Relaxed structures: P42/mnm MnF2(110) on R-3 SbI3(10-11)

5 cells of MnF2(110) on 2 of SbI3(10-11), with [1-11] along [1-210]; the film is strained by −0.7% and −3.7% in the plane and +2.4% along its normal. The learned potential PET-MAD placed the film on the substrate, for up to three pairs of terminations. DFT then relaxed up to 6 Å on each side of the interface, with the rest of the substrate held and the rest of the film rigid, and the same atoms of each slab alone.

The interface (120 F, 36 I, 60 Mn and 12 Sb atoms), relaxed in r2SCAN+rVV10:
228
Lattice="7.4315 0 0 0 14.4773 0 0 0 51.84" pbc="T T F"
I 2.483 4.489 6.669
I 6.199 11.727 6.669
I 4.872 1.205 7.739
I 1.156 8.444 7.739
Sb 3.454 6.519 8.261
Sb 7.169 13.757 8.261
I 6.118 5.066 8.832
I 2.403 12.304 8.832
I 1.197 1.866 9.868
I 4.913 9.104 9.868
Sb 3.475 0.235 10.266
Sb 7.19 7.474 10.266
I 2.492 5.694 10.754
I 6.208 12.932 10.754
I 4.919 2.458 11.861
I 1.203 9.697 11.861
I 6.228 6.297 12.869
I 2.512 13.535 12.869
I 1.276 3.093 13.907
I 4.992 10.332 13.907
Sb 3.716 1.423 14.405
Sb 0 8.662 14.405
I 2.479 6.952 14.979
I 6.195 14.19 14.979
I 4.952 3.711 15.897
I 1.237 10.95 15.897
Sb 0 2.001 16.472
Sb 3.716 9.24 16.472
I 2.44 0.331 16.97
I 6.156 7.569 16.97
I 1.203 4.366 18.008
I 4.919 11.604 18.008
I 6.263 0.958 19.031
I 2.572 8.225 19.032
I 4.824 4.865 20.137
I 1.29 12.22 20.14
Sb 0.138 3.296 20.58
Sb 3.885 10.554 20.574
I 6.356 8.996 20.937
I 2.518 1.725 21.034
I 1.27 5.736 21.89
I 5.058 12.908 22.028
Sb 3.724 4.196 22.72
Sb 0.09 11.337 22.704
I 6.259 2.476 23.25
I 2.612 9.578 23.237
I 5.083 6.544 23.56
I 1.388 13.694 23.813
F 6.668 11.027 24.886
F 3.477 2.299 25.004
F 2.194 5.106 24.993
F 0.439 8.052 25.026
F 5.253 13.971 25.105
F 0.858 2.729 26.141
F 3.859 11.511 26.058
Mn 4.199 0.815 26.249
Mn 1.265 6.563 26.155
F 5.285 8.685 26.182
F 6.868 5.667 26.322
Mn 7.183 9.452 26.328
Mn 5.708 12.393 26.297
Mn 0.403 0.722 26.425
Mn 2.704 3.66 26.381
Mn 6.459 3.675 26.402
F 4.59 4.543 26.427
Mn 4.969 6.596 26.371
F 3.067 7.49 26.435
Mn 3.403 9.509 26.362
Mn 2.036 12.464 26.42
F 1.555 10.447 26.459
F 2.358 0.029 26.639
F 6.024 1.685 26.602
F 0.101 13.191 26.793
F 3.483 2.255 27.736
F 1.911 5.14 27.691
F 0.483 7.999 27.696
F 6.299 10.86 27.662
F 4.846 13.755 27.712
F 5.035 6.661 28.42
F 3.533 9.552 28.416
F 0.534 0.885 28.471
F 6.551 3.766 28.45
F 2.139 12.414 28.469
F 0.931 10.107 29.726
F 5.395 1.406 29.792
Mn 3.502 2.283 29.811
Mn 7.212 2.287 29.838
F 1.608 3.153 29.842
F 3.909 4.33 29.756
Mn 2.001 5.18 29.789
Mn 5.731 5.184 29.806
F 2.43 7.211 29.785
Mn 0.529 8.068 29.786
Mn 4.245 8.078 29.801
F 6.063 8.932 29.836
Mn 2.761 10.96 29.838
Mn 6.467 10.965 29.783
F 6.883 12.993 29.755
Mn 1.271 13.864 29.786
Mn 4.965 13.853 29.791
F 3.08 0.257 29.889
F 0.115 6.046 29.882
F 4.586 11.815 29.894
F 0.516 0.828 31.157
F 6.461 3.723 31.157
F 4.975 6.619 31.157
F 3.489 9.514 31.157
F 2.002 12.41 31.157
F 3.489 2.276 31.913
F 2.002 5.171 31.913
F 0.516 8.066 31.913
F 6.461 10.962 31.913
F 4.975 13.857 31.913
Mn 0.516 0.828 33.286
Mn 4.232 0.828 33.286
F 6.039 1.708 33.286
F 0.939 2.843 33.286
Mn 2.746 3.723 33.286
Mn 6.461 3.723 33.286
F 4.553 4.603 33.286
F 6.884 5.739 33.286
Mn 1.259 6.619 33.286
Mn 4.975 6.619 33.286
F 3.066 7.499 33.286
F 5.398 8.634 33.286
Mn 3.489 9.514 33.286
Mn 7.205 9.514 33.286
F 1.58 10.394 33.286
F 3.911 11.53 33.286
Mn 2.002 12.41 33.286
Mn 5.718 12.41 33.286
F 0.094 13.29 33.286
F 2.425 14.425 33.286
F 3.489 2.276 34.659
F 2.002 5.171 34.659
F 0.516 8.066 34.659
F 6.461 10.962 34.659
F 4.975 13.857 34.659
F 0.516 0.828 35.414
F 6.461 3.723 35.414
F 4.975 6.619 35.414
F 3.489 9.514 35.414
F 2.002 12.41 35.414
F 3.066 0.26 36.787
F 5.398 1.395 36.787
Mn 3.489 2.276 36.787
Mn 7.205 2.276 36.787
F 1.58 3.156 36.787
F 3.911 4.291 36.787
Mn 2.002 5.171 36.787
Mn 5.718 5.171 36.787
F 0.094 6.051 36.787
F 2.425 7.186 36.787
Mn 0.516 8.066 36.787
Mn 4.232 8.066 36.787
F 6.039 8.947 36.787
F 0.939 10.082 36.787
Mn 2.746 10.962 36.787
Mn 6.461 10.962 36.787
F 4.553 11.842 36.787
F 6.884 12.977 36.787
Mn 1.259 13.857 36.787
Mn 4.975 13.857 36.787
F 0.516 0.828 38.16
F 6.461 3.723 38.16
F 4.975 6.619 38.16
F 3.489 9.514 38.16
F 2.002 12.41 38.16
F 3.489 2.276 38.916
F 2.002 5.171 38.916
F 0.516 8.066 38.916
F 6.461 10.962 38.916
F 4.975 13.857 38.916
Mn 0.516 0.828 40.289
Mn 4.232 0.828 40.289
F 6.039 1.708 40.289
F 0.939 2.843 40.289
Mn 2.746 3.723 40.289
Mn 6.461 3.723 40.289
F 4.553 4.603 40.289
F 6.884 5.739 40.289
Mn 1.259 6.619 40.289
Mn 4.975 6.619 40.289
F 3.066 7.499 40.289
F 5.398 8.634 40.289
Mn 3.489 9.514 40.289
Mn 7.205 9.514 40.289
F 1.58 10.394 40.289
F 3.911 11.53 40.289
Mn 2.002 12.41 40.289
Mn 5.718 12.41 40.289
F 0.094 13.29 40.289
F 2.425 14.425 40.289
F 3.489 2.276 41.662
F 2.002 5.171 41.662
F 0.516 8.066 41.662
F 6.461 10.962 41.662
F 4.975 13.857 41.662
F 0.516 0.828 42.417
F 6.461 3.723 42.417
F 4.975 6.619 42.417
F 3.489 9.514 42.417
F 2.002 12.41 42.417
F 3.066 0.26 43.79
F 5.398 1.395 43.79
Mn 3.489 2.276 43.79
Mn 7.205 2.276 43.79
F 1.58 3.156 43.79
F 3.911 4.291 43.79
Mn 2.002 5.171 43.79
Mn 5.718 5.171 43.79
F 0.094 6.051 43.79
F 2.425 7.186 43.79
Mn 0.516 8.066 43.79
Mn 4.232 8.066 43.79
F 6.039 8.947 43.79
F 0.939 10.082 43.79
Mn 2.746 10.962 43.79
Mn 6.461 10.962 43.79
F 4.553 11.842 43.79
F 6.884 12.977 43.79
Mn 1.259 13.857 43.79
Mn 4.975 13.857 43.79
F 0.516 0.828 45.163
F 6.461 3.723 45.163
F 4.975 6.619 45.163
F 3.489 9.514 45.163
F 2.002 12.41 45.163

The strained slab of P42/mnm MnF2(110) alone (120 F and 60 Mn atoms), relaxed in r2SCAN+rVV10:
180
Lattice="7.4315 0 0 0 14.4773 0 0 0 33.6" pbc="T T F"
F 3.494 2.318 6.772
F 2.01 5.215 6.772
F 0.523 8.109 6.773
F 6.468 11.005 6.773
F 4.979 13.899 6.773
Mn 4.238 0.871 7.959
F 6.107 1.764 8.008
F 0.882 2.877 8.01
Mn 2.752 3.766 7.959
F 4.621 4.659 8.008
F 6.828 5.773 8.01
Mn 1.267 6.662 7.959
F 3.136 7.554 8.008
F 5.342 8.668 8.01
Mn 7.212 9.557 7.96
F 1.649 10.45 8.009
F 3.854 11.563 8.01
Mn 5.725 12.453 7.96
F 0.162 13.345 8.008
F 2.367 14.459 8.01
Mn 0.522 0.873 8.178
Mn 6.468 3.768 8.178
Mn 4.982 6.663 8.178
Mn 3.496 9.559 8.178
Mn 2.009 12.454 8.178
F 3.496 2.319 9.46
F 2.012 5.215 9.46
F 0.524 8.11 9.46
F 6.469 11.006 9.46
F 4.98 13.901 9.46
F 0.522 0.872 10.204
F 6.468 3.768 10.204
F 4.981 6.663 10.204
F 3.494 9.558 10.204
F 2.008 12.453 10.204
Mn 3.495 2.319 11.531
Mn 2.009 5.215 11.531
Mn 0.523 8.11 11.531
Mn 6.468 11.006 11.531
Mn 4.981 13.901 11.531
F 3.079 0.285 11.575
F 5.397 1.459 11.575
Mn 7.211 2.32 11.597
F 1.593 3.18 11.575
F 3.911 4.354 11.575
Mn 5.725 5.215 11.597
F 0.107 6.075 11.575
F 2.425 7.25 11.575
Mn 4.238 8.11 11.597
F 6.052 8.971 11.575
F 0.938 10.145 11.575
Mn 2.752 11.006 11.597
F 4.565 11.866 11.575
F 6.883 13.041 11.575
Mn 1.265 13.901 11.597
F 0.522 0.872 12.921
F 6.468 3.767 12.921
F 4.981 6.663 12.921
F 3.495 9.558 12.921
F 2.009 12.454 12.921
F 3.495 2.32 13.676
F 2.009 5.215 13.676
F 0.522 8.11 13.676
F 6.468 11.006 13.676
F 4.981 13.901 13.676
Mn 0.522 0.872 15.049
Mn 4.238 0.872 15.049
F 6.045 1.752 15.049
F 0.945 2.887 15.049
Mn 2.752 3.767 15.049
Mn 6.468 3.767 15.049
F 4.559 4.647 15.049
F 6.89 5.783 15.049
Mn 1.266 6.663 15.049
Mn 4.981 6.663 15.049
F 3.073 7.543 15.049
F 5.404 8.678 15.049
Mn 3.495 9.558 15.049
Mn 7.211 9.558 15.049
F 1.586 10.438 15.049
F 3.918 11.573 15.049
Mn 2.009 12.454 15.049
Mn 5.725 12.454 15.049
F 0.1 13.334 15.049
F 2.431 14.469 15.049
F 3.495 2.32 16.422
F 2.009 5.215 16.422
F 0.522 8.11 16.422
F 6.468 11.006 16.422
F 4.981 13.901 16.422
F 0.522 0.872 17.178
F 6.468 3.767 17.178
F 4.981 6.663 17.178
F 3.495 9.558 17.178
F 2.009 12.454 17.178
F 3.073 0.304 18.551
F 5.404 1.439 18.551
Mn 3.495 2.32 18.551
Mn 7.211 2.32 18.551
F 1.586 3.2 18.551
F 3.918 4.335 18.551
Mn 2.009 5.215 18.551
Mn 5.725 5.215 18.551
F 0.1 6.095 18.551
F 2.431 7.23 18.551
Mn 0.522 8.11 18.551
Mn 4.238 8.11 18.551
F 6.045 8.99 18.551
F 0.945 10.126 18.551
Mn 2.752 11.006 18.551
Mn 6.468 11.006 18.551
F 4.559 11.886 18.551
F 6.89 13.021 18.551
Mn 1.266 13.901 18.551
Mn 4.981 13.901 18.551
F 0.522 0.872 19.924
F 6.468 3.767 19.924
F 4.981 6.663 19.924
F 3.495 9.558 19.924
F 2.009 12.454 19.924
F 3.495 2.32 20.679
F 2.009 5.215 20.679
F 0.522 8.11 20.679
F 6.468 11.006 20.679
F 4.981 13.901 20.679
Mn 0.522 0.872 22.052
Mn 4.238 0.872 22.052
F 6.045 1.752 22.052
F 0.945 2.887 22.052
Mn 2.752 3.767 22.052
Mn 6.468 3.767 22.052
F 4.559 4.647 22.052
F 6.89 5.783 22.052
Mn 1.266 6.663 22.052
Mn 4.981 6.663 22.052
F 3.073 7.543 22.052
F 5.404 8.678 22.052
Mn 3.495 9.558 22.052
Mn 7.211 9.558 22.052
F 1.586 10.438 22.052
F 3.918 11.573 22.052
Mn 2.009 12.454 22.052
Mn 5.725 12.454 22.052
F 0.1 13.334 22.052
F 2.431 14.469 22.052
F 3.495 2.32 23.425
F 2.009 5.215 23.425
F 0.522 8.11 23.425
F 6.468 11.006 23.425
F 4.981 13.901 23.425
F 0.522 0.872 24.18
F 6.468 3.767 24.18
F 4.981 6.663 24.18
F 3.495 9.558 24.18
F 2.009 12.454 24.18
F 3.073 0.304 25.553
F 5.404 1.439 25.553
Mn 3.495 2.32 25.553
Mn 7.211 2.32 25.553
F 1.586 3.2 25.553
F 3.918 4.335 25.553
Mn 2.009 5.215 25.553
Mn 5.725 5.215 25.553
F 0.1 6.095 25.553
F 2.431 7.23 25.553
Mn 0.522 8.11 25.553
Mn 4.238 8.11 25.553
F 6.045 8.99 25.553
F 0.945 10.126 25.553
Mn 2.752 11.006 25.553
Mn 6.468 11.006 25.553
F 4.559 11.886 25.553
F 6.89 13.021 25.553
Mn 1.266 13.901 25.553
Mn 4.981 13.901 25.553
F 0.522 0.872 26.927
F 6.468 3.767 26.927
F 4.981 6.663 26.927
F 3.495 9.558 26.927
F 2.009 12.454 26.927

The interface (120 F, 36 I, 60 Mn and 12 Sb atoms), relaxed in r2SCAN+rVV10:
228
Lattice="7.4315 0 0 0 14.4773 0 0 0 53.76" pbc="T T F"
I 1.231 0.634 6.915
I 4.947 7.873 6.915
I 5.016 1.2 8.982
I 1.3 8.438 8.982
Sb 3.906 7 9.306
Sb 0.19 14.238 9.306
I 6.288 5.059 10.008
I 2.572 12.298 10.008
I 1.198 1.8 10.928
I 4.914 9.038 10.928
Sb 0.161 7.197 11.574
Sb 3.877 14.436 11.574
I 2.444 5.616 12.113
I 6.16 12.854 12.113
I 4.919 2.458 13.089
I 1.203 9.697 13.089
I 6.228 6.297 14.097
I 2.512 13.535 14.097
I 1.276 3.093 15.135
I 4.992 10.332 15.135
Sb 3.716 1.423 15.633
Sb 0 8.662 15.633
I 2.479 6.952 16.208
I 6.195 14.19 16.208
I 4.952 3.711 17.126
I 1.237 10.95 17.126
Sb 0 2.001 17.7
Sb 3.716 9.24 17.7
I 2.44 0.331 18.198
I 6.156 7.569 18.198
I 1.203 4.366 19.236
I 4.919 11.604 19.236
I 6.377 0.783 20.171
I 2.636 8.076 20.213
I 2.923 1.477 21.774
I 6.563 8.645 21.819
Sb 0.102 2.938 21.922
Sb 3.801 10.207 21.967
I 1.448 11.918 22.219
I 5.212 4.679 22.26
I 6.523 1.002 23.901
I 2.759 8.261 23.97
Sb 3.851 2.493 24.261
Sb 0.143 9.744 24.274
I 1.428 4.306 24.38
I 5.076 11.525 24.525
I 2.595 0.071 25.247
I 6.342 7.358 25.397
F 4.045 3.938 26.637
F 0.987 9.799 26.629
F 7.157 12.734 26.692
F 5.424 1.155 26.771
F 2.345 6.795 26.753
F 6.752 3.576 27.708
F 3.768 9.27 27.699
F 2.334 12.154 27.8
Mn 3.413 5.481 27.897
Mn 1.905 8.397 27.949
Mn 6.374 14.195 27.881
F 0.778 0.6 28.034
Mn 5.618 8.35 28.047
F 6.036 10.377 28.046
Mn 0.446 11.342 27.992
Mn 4.172 11.267 28.037
Mn 2.713 14.223 28.032
Mn 1.11 2.591 28.117
Mn 4.904 2.644 28.056
Mn 7.224 5.575 28.075
F 5.277 6.289 28.122
F 4.567 13.268 28.145
F 1.588 4.574 28.17
F 3.013 1.803 28.252
F 0.091 7.57 28.48
F 1.324 9.931 29.347
F 5.74 1.204 29.401
F 4.189 4.105 29.391
F 2.772 7.003 29.367
F 7.14 12.761 29.389
F 7.05 5.397 30.12
F 5.468 8.359 30.107
F 4.063 11.213 30.09
F 2.589 14.112 30.092
F 1.018 2.552 30.151
F 3.692 1.986 31.413
F 2.208 4.894 31.428
Mn 2.641 6.923 31.449
Mn 6.337 6.919 31.438
F 0.723 7.78 31.424
F 6.676 10.662 31.4
Mn 1.879 1.113 31.467
Mn 5.607 1.129 31.472
Mn 0.386 4.023 31.529
Mn 4.105 4.028 31.474
Mn 1.145 9.814 31.454
Mn 4.847 9.811 31.503
F 1.545 11.846 31.528
Mn 3.364 12.701 31.472
Mn 7.079 12.707 31.466
F 5.177 13.572 31.451
F 0.067 0.253 31.558
F 5.992 3.162 31.553
F 4.532 6.054 31.565
F 3.024 8.954 31.561
F 1.147 2.578 32.826
F 7.093 5.473 32.826
F 5.606 8.369 32.826
F 4.12 11.264 32.826
F 2.634 14.159 32.826
F 5.606 1.13 33.581
F 4.12 4.025 33.581
F 2.634 6.921 33.581
F 1.147 9.816 33.581
F 7.093 12.712 33.581
F 0.725 0.562 34.954
F 3.056 1.698 34.954
Mn 1.147 2.578 34.954
Mn 4.863 2.578 34.954
F 6.67 3.458 34.954
F 1.57 4.593 34.954
Mn 3.377 5.473 34.954
Mn 7.093 5.473 34.954
F 5.184 6.353 34.954
F 0.084 7.489 34.954
Mn 1.89 8.369 34.954
Mn 5.606 8.369 34.954
F 3.697 9.249 34.954
F 6.029 10.384 34.954
Mn 0.404 11.264 34.954
Mn 4.12 11.264 34.954
F 2.211 12.144 34.954
F 4.542 13.279 34.954
Mn 2.634 14.159 34.954
Mn 6.349 14.159 34.954
F 5.606 1.13 36.327
F 4.12 4.025 36.327
F 2.634 6.921 36.327
F 1.147 9.816 36.327
F 7.093 12.712 36.327
F 1.147 2.578 37.082
F 7.093 5.473 37.082
F 5.606 8.369 37.082
F 4.12 11.264 37.082
F 2.634 14.159 37.082
F 0.084 0.25 38.455
Mn 1.89 1.13 38.455
Mn 5.606 1.13 38.455
F 3.697 2.01 38.455
F 6.029 3.145 38.455
Mn 0.404 4.025 38.455
Mn 4.12 4.025 38.455
F 2.211 4.905 38.455
F 4.542 6.041 38.455
Mn 2.634 6.921 38.455
Mn 6.349 6.921 38.455
F 0.725 7.801 38.455
F 3.056 8.936 38.455
Mn 1.147 9.816 38.455
Mn 4.863 9.816 38.455
F 6.67 10.696 38.455
F 1.57 11.832 38.455
Mn 3.377 12.712 38.455
Mn 7.093 12.712 38.455
F 5.184 13.592 38.455
F 1.147 2.578 39.828
F 7.093 5.473 39.828
F 5.606 8.369 39.828
F 4.12 11.264 39.828
F 2.634 14.159 39.828
F 5.606 1.13 40.584
F 4.12 4.025 40.584
F 2.634 6.921 40.584
F 1.147 9.816 40.584
F 7.093 12.712 40.584
F 0.725 0.562 41.957
F 3.056 1.698 41.957
Mn 1.147 2.578 41.957
Mn 4.863 2.578 41.957
F 6.67 3.458 41.957
F 1.57 4.593 41.957
Mn 3.377 5.473 41.957
Mn 7.093 5.473 41.957
F 5.184 6.353 41.957
F 0.084 7.489 41.957
Mn 1.89 8.369 41.957
Mn 5.606 8.369 41.957
F 3.697 9.249 41.957
F 6.029 10.384 41.957
Mn 0.404 11.264 41.957
Mn 4.12 11.264 41.957
F 2.211 12.144 41.957
F 4.542 13.279 41.957
Mn 2.634 14.159 41.957
Mn 6.349 14.159 41.957
F 5.606 1.13 43.33
F 4.12 4.025 43.33
F 2.634 6.921 43.33
F 1.147 9.816 43.33
F 7.093 12.712 43.33
F 1.147 2.578 44.085
F 7.093 5.473 44.085
F 5.606 8.369 44.085
F 4.12 11.264 44.085
F 2.634 14.159 44.085
F 0.084 0.25 45.458
Mn 1.89 1.13 45.458
Mn 5.606 1.13 45.458
F 3.697 2.01 45.458
F 6.029 3.145 45.458
Mn 0.404 4.025 45.458
Mn 4.12 4.025 45.458
F 2.211 4.905 45.458
F 4.542 6.041 45.458
Mn 2.634 6.921 45.458
Mn 6.349 6.921 45.458
F 0.725 7.801 45.458
F 3.056 8.936 45.458
Mn 1.147 9.816 45.458
Mn 4.863 9.816 45.458
F 6.67 10.696 45.458
F 1.57 11.832 45.458
Mn 3.377 12.712 45.458
Mn 7.093 12.712 45.458
F 5.184 13.592 45.458
F 1.147 2.578 46.831
F 7.093 5.473 46.831
F 5.606 8.369 46.831
F 4.12 11.264 46.831
F 2.634 14.159 46.831
